Relaxed point defects in SeP2S3Br2Zn8 (P1)

Each is one defect in a periodic cell, named by the atoms that it adds and removes. Nearby atoms may have rearranged, and its site needn't be the most stable one. Unless it was free, the lattice is the bulk crystal's, which may come from another functional.

Se in place of one P atom (Br20P19S30Se11Zn80, charge +1), relaxed in r2SCAN:
160
Lattice="15.8452 0.004 0.0056 7.9163 -6.8062 -12.944 -7.9214 13.5839 -6.4601" pbc="T T T"
Zn 5.975 1.959 -17.088
Zn 13.909 1.97 -17.093
Zn 3.734 5.822 -17.13
Zn 11.652 5.844 -17.13
Zn 0.233 5.822 -16.966
Zn 8.15 5.826 -16.964
Zn 9.824 2.288 -16.7
Zn 17.76 2.279 -16.685
S 3.948 1.185 -16.183
P 7.911 1.15 -16.177
S 11.866 1.182 -16.189
P 15.834 1.155 -16.172
S 2.018 4.545 -16.172
Br 5.914 4.507 -16.153
S 9.941 4.552 -16.174
P -0.006 7.943 -16.165
P 7.916 7.947 -16.156
S 3.961 7.963 -16.169
S 11.88 7.982 -16.171
Br 13.83 4.502 -16.149
Zn 9.886 -2.129 -13.891
Zn 17.946 -2.034 -13.859
Zn 4.186 0.937 -13.865
Zn 7.672 1.035 -13.916
Zn 12.068 1.103 -13.894
Zn 15.626 1.053 -13.905
Zn 2.09 4.771 -13.858
Zn 10.006 4.807 -13.868
Zn -0.229 7.827 -13.894
Zn 7.693 7.831 -13.885
Zn 4.188 7.723 -13.84
Zn 12.113 7.734 -13.845
Zn 13.88 -2.395 -13.561
Zn 5.795 -2.339 -13.468
Zn 5.815 4.47 -13.462
Zn 13.74 4.485 -13.457
S 13.823 -4.591 -12.943
S 21.759 -4.582 -12.945
Br 9.934 -4.519 -12.943
Br 17.82 -4.535 -12.934
Se 7.908 -1.195 -12.916
Se 15.848 -1.185 -12.919
P 3.954 -1.126 -12.931
Se 11.887 -1.132 -12.933
Br 1.982 2.25 -12.926
S 5.919 2.215 -12.94
Br 9.937 2.228 -12.935
S 13.842 2.211 -12.928
Se -0.004 5.585 -12.919
Se 7.918 5.587 -12.916
P 3.955 5.657 -12.923
P 11.876 5.666 -12.924
S -1.998 9.007 -12.934
S 5.917 9.009 -12.93
Br 9.908 9.048 -12.92
Br 1.989 9.054 -12.927
Zn 3.735 -0.958 -10.66
Zn 3.732 5.842 -10.655
Zn 11.651 5.845 -10.655
Zn 13.904 -4.858 -10.615
Zn 5.984 -4.834 -10.622
Zn 5.987 1.967 -10.61
Zn 13.926 1.99 -10.589
Zn -1.938 8.755 -10.607
Zn 5.985 8.757 -10.603
Zn 8.147 -0.971 -10.488
Zn 11.702 -0.981 -10.488
Zn 16.101 -0.96 -10.489
Zn 0.241 5.831 -10.495
Zn 8.158 5.831 -10.49
Zn 9.858 -4.545 -10.194
Zn 17.766 -4.524 -10.216
Zn 1.93 2.278 -10.201
Zn 9.84 2.28 -10.189
Zn 1.918 9.071 -10.203
Zn 9.841 9.066 -10.203
Br 5.922 -2.284 -9.692
S 9.941 -2.256 -9.714
Br 13.816 -2.269 -9.708
S 17.87 -2.25 -9.702
S 3.961 1.185 -9.71
P 7.919 1.153 -9.698
S 11.888 1.192 -9.715
P 15.849 1.156 -9.689
Br 5.917 4.511 -9.676
S 9.946 4.548 -9.695
Br 13.833 4.511 -9.679
S 2.024 4.551 -9.696
P -0.007 7.95 -9.691
P 7.915 7.95 -9.687
S 3.955 7.986 -9.707
S 11.878 7.984 -9.701
Br -2.004 11.306 -9.676
S 2.024 11.343 -9.694
Br 5.91 11.31 -9.678
S 9.941 11.341 -9.696
Zn 10.008 -2.025 -7.377
Zn 17.937 -2.024 -7.382
Zn 4.193 0.932 -7.388
Zn 7.695 1.036 -7.427
Zn 12.116 0.955 -7.371
Zn 15.618 1.036 -7.419
Zn 2.095 4.78 -7.382
Zn 10.017 4.781 -7.377
Zn 4.191 7.745 -7.388
Zn 12.114 7.736 -7.38
Zn -0.229 7.831 -7.422
Zn 7.693 7.835 -7.418
Zn -5.83 11.562 -7.39
Zn 2.091 11.573 -7.38
Zn 5.823 -2.327 -6.985
Zn 5.817 4.477 -6.99
Zn 13.741 4.48 -6.975
Zn -2.1 11.262 -6.986
Zn 5.814 11.28 -6.986
Zn 13.729 -2.318 -6.934
Se 7.921 -1.202 -6.451
Se 15.841 -1.206 -6.451
P 3.961 -1.134 -6.468
P 11.87 -1.115 -6.46
S 5.921 2.22 -6.472
S 13.846 2.226 -6.466
Br 9.918 2.259 -6.462
P 3.962 5.678 -6.457
S -2.001 9.012 -6.467
S 5.918 9.024 -6.468
P -3.963 12.451 -6.454
P 3.955 12.469 -6.454
Br 1.992 2.258 -6.449
Se 0 5.591 -6.446
Se 7.921 5.593 -6.445
P 11.883 5.673 -6.449
Br 1.989 9.058 -6.444
Br 9.91 9.055 -6.448
Se -0.002 12.387 -6.443
Se 7.922 12.387 -6.443
Zn 3.733 -0.971 -4.202
Zn 11.651 -0.947 -4.188
Zn 5.99 1.934 -4.162
Zn 3.731 5.849 -4.197
Zn 11.659 5.852 -4.182
Zn 13.905 1.97 -4.141
Zn 8.159 -0.965 -4.025
Zn 16.076 -0.965 -4.025
Zn 0.228 5.832 -4.025
Zn 8.192 5.851 -4.035
Zn 1.926 2.255 -3.759
Zn 9.843 2.28 -3.744
S 3.963 1.178 -3.257
P -0.008 1.156 -3.236
P 7.919 1.159 -3.227
S 11.877 1.199 -3.242
Br -2.002 4.516 -3.206
S 2.034 4.544 -3.237
Br 5.906 4.526 -3.185
S 9.951 4.553 -3.227
Zn 4.209 0.908 -0.952
Zn -0.252 1.019 -0.976
Zn 7.7 1.036 -0.958
Zn 12.111 0.946 -0.924

Br in place of one S atom (Br21P20S29Se10Zn80, charge +1), relaxed in r2SCAN:
160
Lattice="15.8452 0.004 0.0056 7.9163 -6.8062 -12.944 -7.9214 13.5839 -6.4601" pbc="T T T"
Zn 3.761 5.494 -17.207
Zn 13.9 1.951 -17.086
Zn 11.661 5.823 -17.123
Zn 0.23 5.789 -16.995
Zn 8.19 5.819 -16.993
Zn 17.758 2.219 -16.683
Zn 9.84 2.26 -16.688
P 7.915 1.143 -16.169
P 15.823 1.134 -16.166
S 3.954 1.169 -16.178
S 11.872 1.183 -16.184
S 9.945 4.534 -16.168
Br 13.843 4.5 -16.151
P -0.047 7.896 -16.16
Br 3.953 7.972 -16.166
S 11.883 7.96 -16.159
S 1.991 4.498 -16.15
Br 5.911 4.497 -16.148
P 7.973 7.921 -16.134
Zn 10 -1.988 -13.88
Zn 17.934 -2.025 -13.86
Zn 4.188 0.923 -13.856
Zn 7.693 1.034 -13.901
Zn 12.11 0.956 -13.867
Zn 15.612 1.034 -13.897
Zn 10.016 4.763 -13.851
Zn -0.252 7.82 -13.885
Zn 7.708 7.826 -13.867
Zn 2.065 4.744 -13.828
Zn 12.113 7.723 -13.836
Zn 5.807 -2.33 -13.469
Zn 13.74 -2.283 -13.502
Zn 13.729 4.464 -13.451
Zn 4.17 7.764 -13.516
Zn 5.834 4.457 -13.422
S 13.851 -4.55 -12.985
P 11.875 -1.118 -12.954
S 21.758 -4.581 -12.939
Br 9.905 -4.527 -12.927
Br 17.827 -4.544 -12.921
Se 7.909 -1.208 -12.925
Se 15.843 -1.204 -12.917
P 3.951 -1.14 -12.931
Br 1.986 2.25 -12.928
S 5.917 2.205 -12.934
S 13.843 2.214 -12.934
Br 9.906 2.257 -12.926
Se -0.013 5.589 -12.916
P 3.947 5.612 -12.905
Se 7.919 5.589 -12.91
P 11.876 5.66 -12.918
S -2.005 9.011 -12.928
S 5.958 9.044 -12.899
Br 1.994 9.059 -12.931
Br 9.913 9.05 -12.918
Zn 14.179 -4.664 -10.728
Zn 3.737 -0.959 -10.662
Zn 11.659 -0.918 -10.699
Zn 21.802 -4.846 -10.622
Zn 5.977 1.963 -10.607
Zn 13.908 1.969 -10.608
Zn 3.746 5.798 -10.624
Zn 11.662 5.836 -10.647
Zn -1.931 8.75 -10.602
Zn 6.006 8.783 -10.554
Zn 16.104 -0.953 -10.502
Zn 8.136 -0.935 -10.511
Zn 0.235 5.82 -10.485
Zn 8.161 5.828 -10.481
Zn 9.564 -4.355 -10.359
Zn 17.809 -4.518 -10.203
Zn 1.924 2.263 -10.204
Zn 9.841 2.283 -10.21
Zn 1.935 9.063 -10.165
Zn 9.86 9.06 -10.198
Br 5.923 -2.302 -9.694
Br 13.838 -2.297 -9.698
S 9.944 -2.203 -9.716
S 17.872 -2.249 -9.699
S 3.954 1.18 -9.706
P 7.912 1.172 -9.693
S 11.877 1.192 -9.709
P 15.837 1.156 -9.695
S 2.014 4.537 -9.689
Br 5.916 4.509 -9.677
Br 13.84 4.509 -9.678
S 9.948 4.551 -9.695
P 0.004 7.946 -9.696
P 7.935 7.948 -9.68
S 3.968 7.963 -9.707
S 11.888 7.978 -9.698
Br -1.998 11.301 -9.687
S 2.028 11.342 -9.694
Br 5.916 11.311 -9.673
S 9.947 11.338 -9.708
Zn 10.005 -1.991 -7.391
Zn 17.939 -2.018 -7.384
Zn 4.19 0.943 -7.385
Zn 7.694 1.041 -7.424
Zn 12.114 0.964 -7.384
Zn 15.618 1.047 -7.425
Zn 2.091 4.771 -7.374
Zn 10.014 4.777 -7.379
Zn 4.193 7.729 -7.375
Zn 12.117 7.727 -7.379
Zn -0.223 7.826 -7.426
Zn 7.702 7.826 -7.414
Zn -5.834 11.548 -7.41
Zn 2.102 11.565 -7.379
Zn 5.808 -2.32 -6.997
Zn 13.743 -2.281 -6.965
Zn 5.824 4.472 -6.973
Zn 13.744 4.479 -6.98
Zn -2.083 11.249 -7.028
Zn 5.817 11.261 -6.973
Se 7.914 -1.207 -6.456
Se 15.847 -1.192 -6.451
P 3.956 -1.124 -6.463
P 11.873 -1.108 -6.467
S 5.921 2.217 -6.463
S 13.848 2.225 -6.462
Br 1.991 2.259 -6.453
Br 9.913 2.263 -6.459
P 3.961 5.664 -6.457
P 11.882 5.666 -6.453
S -1.998 9.009 -6.468
S 5.927 9.01 -6.464
Br 1.99 9.057 -6.458
P -3.949 12.445 -6.505
Se -0.003 12.39 -6.454
Se 7.93 12.382 -6.456
Se -0.002 5.593 -6.445
Se 7.924 5.592 -6.438
Br 9.921 9.063 -6.444
P 3.964 12.462 -6.447
Zn 3.734 -0.951 -4.194
Zn 11.655 -0.946 -4.191
Zn 3.732 5.847 -4.19
Zn 11.662 5.835 -4.184
Zn -1.933 8.724 -4.152
Zn 5.987 1.964 -4.141
Zn 13.909 1.973 -4.137
Zn 8.165 -0.963 -4.032
Zn 16.084 -0.958 -4.026
Zn 0.233 5.828 -4.024
Zn 8.159 5.821 -4.017
Zn 1.922 2.277 -3.746
Zn 9.852 2.281 -3.746
P -0.003 1.157 -3.232
S 3.957 1.189 -3.225
P 7.926 1.16 -3.244
S 11.881 1.191 -3.236
Br -2.005 4.51 -3.212
Br 5.91 4.509 -3.218
S 2.023 4.55 -3.237
S 9.949 4.55 -3.227
Zn -0.249 1.031 -0.972
Zn 7.718 1.039 -0.98
Zn 4.201 0.948 -0.914
Zn 12.113 0.939 -0.917

S in place of one Br atom (Br19P20S31Se10Zn80, charge -1), relaxed in r2SCAN:
160
Lattice="15.8452 0.004 0.0056 7.9163 -6.8062 -12.944 -7.9214 13.5839 -6.4601" pbc="T T T"
Zn 5.985 1.952 -17.082
Zn 13.905 1.956 -17.076
Zn 3.724 5.842 -17.149
Zn 11.66 5.83 -17.13
Zn 0.253 5.846 -16.992
Zn 8.157 5.825 -16.962
Zn 9.843 2.261 -16.673
Zn 17.763 2.274 -16.671
P 7.917 1.138 -16.172
P 15.84 1.145 -16.169
S 3.951 1.174 -16.178
S 11.875 1.175 -16.185
S 2.02 4.54 -16.17
Br 5.916 4.495 -16.152
S 9.944 4.542 -16.17
P 7.916 7.948 -16.165
P 0.039 7.971 -16.196
S 3.933 7.983 -16.201
S 11.886 7.975 -16.184
Br 13.839 4.502 -16.149
Zn 4.192 0.925 -13.854
Zn 12.099 0.903 -13.864
Zn 7.701 1.007 -13.899
Zn 15.612 1.029 -13.898
Zn 2.086 4.774 -13.86
Zn 10.014 4.769 -13.852
Zn 4.173 7.737 -13.899
Zn 12.126 7.733 -13.866
Zn -0.206 7.843 -13.939
Zn 7.687 7.828 -13.897
Zn 10.032 -2.323 -13.754
Zn 17.938 -2.038 -13.846
Zn 5.811 4.465 -13.458
Zn 13.74 4.463 -13.455
Zn 5.833 -2.328 -13.414
Zn 13.722 -2.33 -13.405
S 21.819 -4.583 -12.963
S 9.91 -4.537 -12.957
S 13.792 -4.588 -12.942
Br 17.834 -4.542 -12.932
Se 7.946 -1.22 -12.933
P 11.841 -1.152 -12.947
Se 15.843 -1.205 -12.917
P 3.956 -1.137 -12.929
S 5.924 2.209 -12.939
S 13.831 2.203 -12.941
Br 1.986 2.254 -12.927
Br 9.91 2.264 -12.926
Se -0.01 5.597 -12.929
Se 7.918 5.588 -12.916
P 3.957 5.674 -12.94
P 11.883 5.669 -12.93
S -1.989 9.007 -12.946
Br 1.994 9.05 -12.914
S 5.91 9.005 -12.938
Br 9.916 9.049 -12.925
Zn 6.011 -4.864 -10.654
Zn 3.738 -0.966 -10.658
Zn 11.636 -0.972 -10.68
Zn 3.732 5.842 -10.669
Zn 11.657 5.84 -10.659
Zn 13.889 -4.859 -10.63
Zn 9.834 -4.525 -10.579
Zn 5.986 1.953 -10.613
Zn 13.901 1.951 -10.616
Zn -1.936 8.757 -10.617
Zn 5.981 8.758 -10.61
Zn 8.184 -0.967 -10.517
Zn 16.077 -0.972 -10.493
Zn 0.236 5.831 -10.503
Zn 8.161 5.83 -10.493
Zn 17.768 -4.527 -10.224
Zn 1.919 2.273 -10.21
Zn 9.845 2.27 -10.208
Zn 1.92 9.068 -10.211
Zn 9.845 9.078 -10.199
Br 5.909 -2.283 -9.681
S 9.941 -2.282 -9.736
Br 13.844 -2.287 -9.68
S 17.866 -2.248 -9.696
S 3.952 1.184 -9.711
P 7.919 1.151 -9.7
S 11.876 1.179 -9.711
P 15.838 1.155 -9.701
Br 5.912 4.51 -9.681
S 9.948 4.549 -9.698
Br 13.839 4.508 -9.678
S 2.022 4.553 -9.705
P -0.006 7.947 -9.692
S 3.954 7.977 -9.698
P 7.918 7.951 -9.696
S 11.879 7.98 -9.701
Br -2.001 11.297 -9.692
S 2.022 11.342 -9.697
Br 5.912 11.299 -9.686
S 9.951 11.342 -9.69
Zn 10.014 -2.046 -7.434
Zn 17.933 -2.012 -7.379
Zn 4.19 0.937 -7.386
Zn 12.114 0.931 -7.39
Zn 7.694 1.033 -7.43
Zn 15.616 1.036 -7.43
Zn 2.091 4.782 -7.386
Zn 10.019 4.779 -7.378
Zn 4.197 7.739 -7.373
Zn 12.118 7.742 -7.374
Zn -0.234 7.836 -7.421
Zn 7.697 7.836 -7.423
Zn -5.825 11.581 -7.366
Zn 2.096 11.583 -7.381
Zn 5.817 -2.315 -6.998
Zn 13.74 -2.319 -6.995
Zn 5.813 4.469 -6.97
Zn 13.75 4.471 -6.966
Zn -2.115 11.302 -6.989
Zn 5.852 11.294 -6.973
Se 7.929 -1.208 -6.458
P 3.957 -1.126 -6.455
P 11.868 -1.138 -6.474
S 5.921 2.213 -6.461
S 13.844 2.213 -6.461
Br 1.991 2.266 -6.495
Br 9.915 2.265 -6.456
P 11.888 5.672 -6.453
S -2.005 9.032 -6.464
S 5.931 9.025 -6.46
Br 1.991 9.06 -6.456
Se 7.932 12.428 -6.46
P -3.96 12.506 -6.473
P 3.969 12.462 -6.455
Se 15.84 -1.197 -6.438
Se 0.001 5.599 -6.439
Se 7.921 5.594 -6.447
P 3.958 5.673 -6.45
Br 9.915 9.047 -6.448
Se 0.004 12.392 -6.443
Zn 11.655 -0.955 -4.202
Zn 3.732 -0.927 -4.183
Zn 3.725 5.824 -4.172
Zn 11.672 5.837 -4.177
Zn 5.96 1.959 -4.121
Zn 13.929 1.965 -4.123
Zn 8.158 -0.959 -4.03
Zn 16.091 -0.94 -4.006
Zn 0.269 5.808 -3.995
Zn 8.158 5.824 -4.016
Zn 1.929 2.276 -3.768
Zn 9.852 2.269 -3.721
P 0.009 1.17 -3.205
S 3.944 1.192 -3.219
P 7.913 1.161 -3.228
S 11.887 1.182 -3.239
Br -2.008 4.519 -3.214
S 2.038 4.534 -3.202
Br 5.926 4.516 -3.211
S 9.951 4.552 -3.225
Zn 7.629 1.043 -0.962
Zn 12.184 0.94 -0.918
Zn 0.055 1.206 -0.888
Zn 3.909 1.096 -0.798

Se in place of one Br atom (Br19P20S30Se11Zn80, charge -1), relaxed in r2SCAN:
160
Lattice="15.8452 0.004 0.0056 7.9163 -6.8062 -12.944 -7.9214 13.5839 -6.4601" pbc="T T T"
Zn 5.983 1.954 -17.08
Zn 13.903 1.96 -17.077
Zn 3.73 5.846 -17.149
Zn 11.658 5.835 -17.132
Zn 8.157 5.826 -16.962
Zn 0.25 5.85 -16.988
Zn 9.841 2.266 -16.675
Zn 17.762 2.278 -16.674
P 7.915 1.145 -16.172
P 15.838 1.15 -16.169
S 3.95 1.176 -16.179
S 11.875 1.18 -16.184
S 2.022 4.543 -16.174
S 9.945 4.545 -16.171
P 7.918 7.947 -16.164
P 0.025 7.964 -16.164
S 3.945 7.978 -16.184
S 11.885 7.977 -16.181
Br 5.918 4.497 -16.15
Br 13.835 4.504 -16.148
Zn 4.19 0.929 -13.854
Zn 12.107 0.923 -13.862
Zn 7.696 1.022 -13.899
Zn 15.613 1.033 -13.898
Zn 2.088 4.773 -13.865
Zn 10.013 4.771 -13.854
Zn 4.18 7.732 -13.885
Zn 12.121 7.734 -13.864
Zn -0.222 7.832 -13.909
Zn 7.689 7.829 -13.896
Zn 10.021 -2.241 -13.791
Zn 17.933 -2.03 -13.847
Zn 5.809 4.471 -13.458
Zn 13.739 4.471 -13.457
Zn 5.832 -2.327 -13.418
Zn 13.718 -2.331 -13.41
S 21.789 -4.582 -12.956
Se 9.909 -4.541 -12.953
P 11.849 -1.132 -12.952
S 13.819 -4.588 -12.939
Br 17.833 -4.54 -12.933
Se 7.933 -1.198 -12.932
Se 15.838 -1.201 -12.916
P 3.954 -1.135 -12.932
S 5.919 2.217 -12.938
S 13.839 2.215 -12.94
Br 1.987 2.257 -12.926
Br 9.91 2.269 -12.927
Se -0.006 5.588 -12.92
Se 7.917 5.589 -12.916
P 3.953 5.671 -12.932
P 11.88 5.67 -12.929
S -1.999 9.008 -12.936
S 5.913 9.007 -12.933
Br 1.993 9.051 -12.914
Br 9.913 9.05 -12.924
Zn 3.739 -0.965 -10.661
Zn 11.635 -0.971 -10.685
Zn 3.732 5.838 -10.663
Zn 11.656 5.842 -10.659
Zn 6.013 -4.861 -10.647
Zn 13.892 -4.854 -10.626
Zn 5.986 1.954 -10.614
Zn 13.902 1.955 -10.615
Zn -1.935 8.757 -10.61
Zn 5.983 8.76 -10.607
Zn 9.837 -4.527 -10.487
Zn 8.183 -0.968 -10.515
Zn 16.076 -0.971 -10.493
Zn 0.237 5.827 -10.497
Zn 8.16 5.83 -10.492
Zn 17.769 -4.526 -10.22
Zn 1.922 2.27 -10.208
Zn 9.846 2.27 -10.208
Zn 1.922 9.067 -10.214
Zn 9.845 9.079 -10.198
Br 5.91 -2.283 -9.681
S 9.943 -2.268 -9.718
Br 13.841 -2.285 -9.682
S 17.867 -2.247 -9.7
S 3.954 1.181 -9.709
P 7.919 1.152 -9.701
S 11.877 1.18 -9.713
P 15.839 1.155 -9.703
S 2.023 4.549 -9.699
Br 5.914 4.51 -9.68
Br 13.836 4.511 -9.677
S 9.947 4.55 -9.698
P -0.004 7.946 -9.693
S 3.955 7.977 -9.699
P 7.918 7.951 -9.694
S 11.879 7.981 -9.698
Br -2 11.295 -9.689
S 2.022 11.341 -9.696
Br 5.909 11.299 -9.682
S 9.951 11.344 -9.689
Zn 10.014 -2.034 -7.423
Zn 17.933 -2.013 -7.384
Zn 4.189 0.934 -7.384
Zn 12.113 0.932 -7.393
Zn 7.694 1.034 -7.432
Zn 15.619 1.037 -7.431
Zn 2.095 4.773 -7.38
Zn 10.016 4.778 -7.38
Zn 4.194 7.734 -7.376
Zn 12.115 7.738 -7.373
Zn -0.227 7.832 -7.423
Zn 7.697 7.836 -7.422
Zn -5.824 11.585 -7.365
Zn 2.096 11.58 -7.379
Zn 5.819 -2.318 -6.999
Zn 13.737 -2.319 -6.997
Zn 5.816 4.468 -6.973
Zn 13.747 4.471 -6.971
Zn -2.106 11.277 -6.985
Zn 5.842 11.284 -6.971
Se 7.926 -1.205 -6.456
P 3.957 -1.132 -6.46
P 11.871 -1.133 -6.469
S 5.922 2.213 -6.465
S 13.843 2.214 -6.471
Br 1.99 2.26 -6.487
Br 9.912 2.265 -6.457
P 3.961 5.67 -6.452
P 11.885 5.669 -6.453
S -1.999 9.015 -6.464
S 5.926 9.017 -6.462
Br 1.992 9.059 -6.455
Se 7.923 12.408 -6.453
P -3.946 12.479 -6.47
P 3.967 12.467 -6.459
Se 15.839 -1.199 -6.446
Se 0.001 5.594 -6.446
Se 7.92 5.594 -6.446
Br 9.915 9.046 -6.449
Se 0.003 12.388 -6.442
Zn 11.654 -0.952 -4.198
Zn 3.733 -0.935 -4.188
Zn 3.727 5.83 -4.176
Zn 11.668 5.839 -4.18
Zn 5.963 1.957 -4.128
Zn 13.92 1.964 -4.136
Zn 8.158 -0.959 -4.029
Zn 16.089 -0.947 -4.016
Zn 0.258 5.822 -4.009
Zn 8.155 5.83 -4.016
Zn 1.921 2.275 -3.738
Zn 9.844 2.276 -3.727
P -0.007 1.159 -3.219
S 3.949 1.185 -3.231
P 7.912 1.161 -3.228
S 11.88 1.189 -3.245
Br -2.008 4.52 -3.215
S 2.03 4.549 -3.222
Br 5.922 4.518 -3.213
S 9.948 4.556 -3.225
Zn 7.651 1.043 -0.957
Zn 12.161 0.948 -0.926
Zn -0.025 1.164 -0.906
Zn 3.988 1.05 -0.825

P in place of one Se atom (Br20P21S30Se9Zn80, charge -1), relaxed in r2SCAN:
160
Lattice="15.8452 0.004 0.0056 7.9163 -6.8062 -12.944 -7.9214 13.5839 -6.4601" pbc="T T T"
Zn 5.987 1.942 -17.079
Zn 13.899 1.953 -17.075
Zn 3.73 5.833 -17.13
Zn 11.65 5.835 -17.125
Zn 0.236 5.833 -16.967
Zn 8.157 5.819 -16.957
Zn 9.831 2.258 -16.657
Zn 17.773 2.262 -16.666
P 15.838 1.149 -16.17
S 3.952 1.165 -16.177
P 7.907 1.151 -16.153
S 11.876 1.177 -16.176
S 2.018 4.54 -16.169
Br 5.909 4.509 -16.158
S 9.944 4.542 -16.163
P 7.913 7.942 -16.163
P -0.008 7.953 -16.167
S 3.949 7.974 -16.175
S 11.872 7.974 -16.172
Br 13.836 4.505 -16.148
Zn 17.938 -2.029 -13.857
Zn 7.669 0.832 -13.88
Zn 15.617 1.032 -13.897
Zn 4.189 7.726 -13.858
Zn 12.119 7.737 -13.855
Zn -0.23 7.83 -13.9
Zn 7.693 7.823 -13.893
Zn 9.887 -1.935 -13.822
Zn 4.2 0.906 -13.843
Zn 12.101 0.924 -13.839
Zn 10.024 4.748 -13.839
Zn 2.092 4.768 -13.849
Zn 13.731 -2.328 -13.461
Zn 5.944 -2.247 -13.365
Zn 5.82 4.446 -13.449
Zn 13.74 4.466 -13.443
P 11.864 -1.159 -12.962
S 5.931 2.202 -12.964
Br 9.919 -4.58 -12.922
S 13.84 -4.587 -12.941
Br 17.82 -4.551 -12.925
S 21.746 -4.566 -12.94
P 7.926 -1.229 -12.929
Se 15.839 -1.208 -12.922
P 19.808 -1.167 -12.94
S 13.848 2.212 -12.936
Br 1.977 2.26 -12.926
Br 9.954 2.28 -12.927
Se -0.004 5.592 -12.915
Se 7.923 5.586 -12.917
P 3.964 5.661 -12.93
P 11.886 5.675 -12.927
S -2.001 9.011 -12.93
Br 1.994 9.047 -12.916
S 5.92 9.01 -12.933
Br 9.912 9.054 -12.917
Zn 3.749 -0.979 -10.679
Zn 11.644 -0.975 -10.695
Zn 8.193 -0.926 -10.687
Zn 6.017 1.929 -10.651
Zn 3.739 5.833 -10.659
Zn 11.654 5.838 -10.658
Zn 5.98 -4.817 -10.629
Zn 13.9 -4.836 -10.615
Zn 13.906 1.956 -10.611
Zn -1.937 8.752 -10.608
Zn 5.984 8.754 -10.607
Zn 16.081 -0.967 -10.497
Zn 0.239 5.823 -10.491
Zn 8.156 5.825 -10.492
Zn 9.834 -4.493 -10.235
Zn 17.762 -4.52 -10.207
Zn 1.936 2.257 -10.206
Zn 9.842 2.264 -10.236
Zn 1.922 9.066 -10.207
Zn 9.846 9.073 -10.2
Br 5.873 -2.311 -9.659
Br 13.848 -2.292 -9.683
S 9.936 -2.233 -9.707
S 17.862 -2.246 -9.701
P 7.932 1.133 -9.696
S 3.967 1.174 -9.719
S 11.883 1.173 -9.716
P 15.842 1.156 -9.698
S 2.027 4.542 -9.703
Br 5.915 4.517 -9.68
S 9.945 4.547 -9.704
Br 13.837 4.513 -9.682
P -0.004 7.946 -9.696
S 3.955 7.979 -9.704
P 7.92 7.951 -9.695
S 11.877 7.981 -9.699
Br -2.007 11.297 -9.674
S 2.025 11.342 -9.694
Br 5.915 11.299 -9.675
S 9.944 11.348 -9.69
Zn 10.009 -2.015 -7.412
Zn 17.933 -2.012 -7.388
Zn 4.192 0.932 -7.401
Zn 12.114 0.935 -7.399
Zn 7.695 1.032 -7.437
Zn 15.617 1.042 -7.428
Zn 2.09 4.777 -7.384
Zn 10.013 4.774 -7.391
Zn 4.193 7.732 -7.382
Zn 12.115 7.726 -7.377
Zn -0.223 7.824 -7.425
Zn 7.695 7.833 -7.425
Zn -5.831 11.575 -7.376
Zn 2.096 11.565 -7.376
Zn 5.81 -2.321 -7.02
Zn 13.733 -2.315 -6.993
Zn 5.819 4.47 -6.988
Zn 13.744 4.474 -6.971
Zn -2.098 11.257 -6.972
Zn 5.823 11.273 -6.969
Se 7.916 -1.209 -6.451
P 3.954 -1.128 -6.46
P 11.871 -1.126 -6.461
S 5.919 2.214 -6.467
S 13.842 2.216 -6.466
Br 1.99 2.262 -6.466
Br 9.92 2.265 -6.45
Se -0.001 5.59 -6.454
P 3.961 5.667 -6.461
P 11.877 5.663 -6.456
S -1.999 9.003 -6.468
S 5.923 9.013 -6.462
Br 1.995 9.052 -6.461
Br 9.913 9.055 -6.453
P -3.955 12.455 -6.455
P 3.959 12.464 -6.452
Se 15.837 -1.198 -6.447
Se 7.921 5.595 -6.448
Se 0.002 12.383 -6.44
Se 7.921 12.396 -6.442
Zn 3.731 -0.945 -4.194
Zn 11.656 -0.943 -4.192
Zn 3.726 5.84 -4.189
Zn 11.691 5.825 -4.175
Zn 5.982 1.963 -4.14
Zn 13.911 1.997 -4.128
Zn 8.161 -0.961 -4.033
Zn 16.082 -0.947 -4.024
Zn 0.237 5.835 -4.015
Zn 8.166 5.831 -4.02
Zn 1.92 2.306 -3.723
Zn 9.848 2.276 -3.735
Br -2.01 4.508 -3.257
P -0.003 1.167 -3.226
S 3.952 1.191 -3.233
P 7.918 1.157 -3.227
S 11.881 1.192 -3.231
Br 5.929 4.509 -3.224
S 2.034 4.566 -3.232
S 9.951 4.551 -3.233
Zn 7.696 1.043 -0.956
Zn 4.172 0.952 -0.904
Zn 12.125 0.956 -0.904
Zn -0.232 1.074 -0.949
